Relaxed surfaces of TeTa5Nb2 (Pmmm)

Miller indices refer to the conventional cell with roughly a = 5.3 Å, b = 5.3 Å, c = 5.3 Å. A slab's termination, or an adsorbate's site, needn't be the most stable one. Unless it was free, the lattice is the bulk crystal's, which may come from another functional.

A (100) slab (4 Nb, 10 Ta and 2 Te atoms), relaxed in r2SCAN with the first 8 atoms held:
16
Lattice="5.2331 0 0 0 5.2897 0 0 0 24.1991" pbc="T T F"
Ta 2.617 0 6.291
Ta 2.617 2.645 7.301
Ta 0 1.318 7.631
Ta 0 3.972 7.631
Ta 2.617 0 8.806
Te 0 0 10.168
Nb 1.338 2.645 10.168
Nb 3.895 2.645 10.168
Ta 2.617 0 11.553
Ta 0 1.338 12.82
Ta 2.617 2.645 12.751
Ta 0 3.952 12.82
Ta 2.617 0 14.21
Nb 1.321 2.645 15.191
Nb 3.912 2.645 15.191
Te 0 0 15.559

A (100) slab (4 Nb, 10 Ta and 2 Te atoms), relaxed in r2SCAN with the first 8 atoms held:
16
Lattice="5.2331 0 0 0 5.2897 0 0 0 24.1991" pbc="T T F"
Te 0 0 6.124
Nb 1.313 2.645 6.461
Nb 3.92 2.645 6.461
Ta 2.617 0 7.474
Ta 0 1.346 8.865
Ta 2.617 2.645 8.865
Ta 0 3.944 8.865
Ta 2.617 0 10.168
Te 0 0 11.467
Nb 1.336 2.645 11.519
Nb 3.897 2.645 11.519
Ta 2.617 0 12.91
Ta 0 1.315 14.041
Ta 0 3.975 14.041
Ta 2.617 2.645 14.394
Ta 2.617 0 15.415

A (100) slab with H added as an adsorbate (1 H, 8 Nb, 20 Ta and 4 Te atoms), relaxed in r2SCAN with the first 16 atoms held:
33
Lattice="5.2331 5.2897 0 -5.2331 5.2897 0 0 0 24.1991" pbc="T T F"
Ta -2.617 5.29 6.291
Ta 2.617 5.29 6.291
Ta -2.617 2.645 7.301
Ta 2.617 2.645 7.301
Ta 0 1.318 7.631
Ta 0 3.972 7.631
Ta 0 6.607 7.631
Ta 0 9.262 7.631
Ta -2.617 5.29 8.806
Ta 2.617 5.29 8.806
Te 0 0 10.168
Nb -1.338 2.645 10.168
Nb 1.338 2.645 10.168
Te 0 5.29 10.168
Nb -1.338 7.935 10.168
Nb 1.338 7.935 10.168
Ta -2.616 5.294 11.549
Ta 2.617 5.296 11.549
Ta -0.004 1.346 12.818
Ta -2.615 2.652 12.751
Ta 2.618 2.652 12.77
Ta -0.004 3.954 12.819
Ta 0.007 6.635 12.818
Ta 0.007 9.244 12.82
Ta -2.614 5.304 14.209
Ta 2.619 5.288 14.209
Nb -1.305 2.652 15.175
Nb 1.31 7.94 15.175
Nb 1.364 2.652 15.263
Nb -1.36 7.941 15.263
Te 0.003 0.007 15.548
Te 0.002 5.297 15.548
H 2.618 2.653 16.772

A (100) slab with H added as an adsorbate (1 H, 8 Nb, 20 Ta and 4 Te atoms), relaxed in r2SCAN with the first 16 atoms held:
33
Lattice="5.2331 5.2897 0 -5.2331 5.2897 0 0 0 24.1991" pbc="T T F"
Te 0 0 6.124
Te 0 5.29 6.124
Nb -1.313 2.645 6.461
Nb 1.313 2.645 6.461
Nb -1.313 7.935 6.461
Nb 1.313 7.935 6.461
Ta -2.617 5.29 7.474
Ta 2.617 5.29 7.474
Ta 0 1.346 8.865
Ta -2.617 2.645 8.865
Ta 2.617 2.645 8.865
Ta 0 3.944 8.865
Ta 0 6.635 8.865
Ta 0 9.234 8.865
Ta -2.617 5.29 10.168
Ta 2.617 5.29 10.168
Nb -1.342 2.645 11.509
Nb 1.325 2.645 11.515
Te 0.004 5.298 11.477
Nb -1.347 7.935 11.517
Nb 1.329 7.935 11.525
Te 0.004 10.571 11.477
Ta -2.624 5.289 12.913
Ta 2.609 5.291 12.913
Ta 0.019 1.318 14.049
Ta 0.019 3.972 14.049
Ta -0.011 6.618 14.069
Ta -0.011 9.251 14.069
Ta 2.606 2.645 14.335
Ta 2.598 7.935 14.325
H -0.853 2.645 15.269
Ta -2.937 5.305 15.403
Ta 2.296 5.275 15.403

A (100) slab with H added as an adsorbate (1 H, 8 Nb, 20 Ta and 4 Te atoms), relaxed in r2SCAN with the first 16 atoms held:
33
Lattice="5.2331 5.2897 0 -5.2331 5.2897 0 0 0 24.1991" pbc="T T F"
Te 0 0 6.124
Te 0 5.29 6.124
Nb -1.313 2.645 6.461
Nb 1.313 2.645 6.461
Nb -1.313 7.935 6.461
Nb 1.313 7.935 6.461
Ta -2.617 5.29 7.474
Ta 2.617 5.29 7.474
Ta 0 1.346 8.865
Ta -2.617 2.645 8.865
Ta 2.617 2.645 8.865
Ta 0 3.944 8.865
Ta 0 6.635 8.865
Ta 0 9.234 8.865
Ta -2.617 5.29 10.168
Ta 2.617 5.29 10.168
Te 0 0 11.459
Nb -1.334 2.645 11.524
Nb 1.338 2.645 11.517
Te 0 5.29 11.459
Nb -1.338 7.935 11.517
Nb 1.334 7.935 11.524
Ta -2.617 5.286 12.924
Ta 2.617 5.293 12.924
Ta -0.007 1.314 14.035
Ta -0.007 3.976 14.035
Ta 0.007 6.604 14.035
Ta 0.007 9.265 14.035
Ta -2.617 2.645 14.408
Ta 2.617 2.645 14.445
Ta 2.617 5.182 15.44
Ta -2.617 5.397 15.44
H 2.617 2.645 16.303

A (100) slab with Cl added as an adsorbate (1 Cl, 8 Nb, 20 Ta and 4 Te atoms), relaxed in r2SCAN with the first 16 atoms held:
33
Lattice="5.2331 5.2897 0 -5.2331 5.2897 0 0 0 24.1991" pbc="T T F"
Ta -2.617 5.29 6.291
Ta 2.617 5.29 6.291
Ta -2.617 2.645 7.301
Ta 2.617 2.645 7.301
Ta 0 1.318 7.631
Ta 0 3.972 7.631
Ta 0 6.607 7.631
Ta 0 9.262 7.631
Ta -2.617 5.29 8.806
Ta 2.617 5.29 8.806
Te 0 0 10.168
Nb -1.338 2.645 10.168
Nb 1.338 2.645 10.168
Te 0 5.29 10.168
Nb -1.338 7.935 10.168
Nb 1.338 7.935 10.168
Ta -2.617 5.286 11.549
Ta 2.617 5.29 11.549
Ta -2.617 7.933 12.75
Ta 0.003 1.34 12.819
Ta 0.003 3.948 12.82
Ta -0.003 6.63 12.819
Ta 2.617 7.933 12.771
Ta -0.003 9.238 12.82
Ta -2.617 5.259 14.204
Ta 2.617 5.315 14.205
Nb 1.295 2.642 15.157
Nb -1.295 7.932 15.157
Nb -1.34 2.642 15.289
Nb 1.34 7.932 15.289
Te -5.232 5.289 15.545
Te -0.001 5.289 15.545
Cl 2.617 7.931 17.501

A (100) slab with Cl added as an adsorbate (1 Cl, 8 Nb, 20 Ta and 4 Te atoms), relaxed in r2SCAN with the first 16 atoms held:
33
Lattice="5.2331 5.2897 0 -5.2331 5.2897 0 0 0 24.1991" pbc="T T F"
Te 0 0 6.124
Te 0 5.29 6.124
Nb -1.313 2.645 6.461
Nb 1.313 2.645 6.461
Nb -1.313 7.935 6.461
Nb 1.313 7.935 6.461
Ta -2.617 5.29 7.474
Ta 2.617 5.29 7.474
Ta 0 1.346 8.865
Ta -2.617 2.645 8.865
Ta 2.617 2.645 8.865
Ta 0 3.944 8.865
Ta 0 6.635 8.865
Ta 0 9.234 8.865
Ta -2.617 5.29 10.168
Ta 2.617 5.29 10.168
Nb -1.334 2.647 11.527
Nb 1.334 2.647 11.527
Te 0 5.289 11.461
Nb -1.334 7.931 11.527
Nb 1.334 7.931 11.527
Te 0 10.578 11.451
Ta -2.569 5.288 12.934
Ta 2.569 5.288 12.934
Ta 0 1.289 14.041
Ta 0 3.895 14.029
Ta 0 6.681 14.032
Ta 0 9.288 14.04
Ta -2.616 2.644 14.367
Ta 2.616 2.644 14.367
Ta -2.629 5.289 15.444
Ta 2.629 5.289 15.444
Cl 0 5.282 16.229

A (100) slab with Cl added as an adsorbate (1 Cl, 8 Nb, 20 Ta and 4 Te atoms), relaxed in r2SCAN with the first 16 atoms held:
33
Lattice="5.2331 5.2897 0 -5.2331 5.2897 0 0 0 24.1991" pbc="T T F"
Te 0 0 6.124
Te 0 5.29 6.124
Nb -1.313 2.645 6.461
Nb 1.313 2.645 6.461
Nb -1.313 7.935 6.461
Nb 1.313 7.935 6.461
Ta -2.617 5.29 7.474
Ta 2.617 5.29 7.474
Ta 0 1.346 8.865
Ta -2.617 2.645 8.865
Ta 2.617 2.645 8.865
Ta 0 3.944 8.865
Ta 0 6.635 8.865
Ta 0 9.234 8.865
Ta -2.617 5.29 10.168
Ta 2.617 5.29 10.168
Te 0 0 11.453
Nb -1.334 2.644 11.525
Nb 1.338 2.652 11.528
Te -0.005 5.29 11.467
Nb -1.334 7.935 11.525
Nb 1.338 7.927 11.528
Ta -2.633 5.29 12.907
Ta 2.634 5.29 12.91
Ta 0.042 1.308 14.033
Ta -0.04 3.978 14.046
Ta -0.04 6.601 14.046
Ta 0.042 9.271 14.033
Ta 2.635 2.666 14.386
Ta 2.635 7.914 14.386
Ta 2.746 5.29 15.42
Ta -2.35 5.29 15.533
Cl -2.263 5.29 17.836
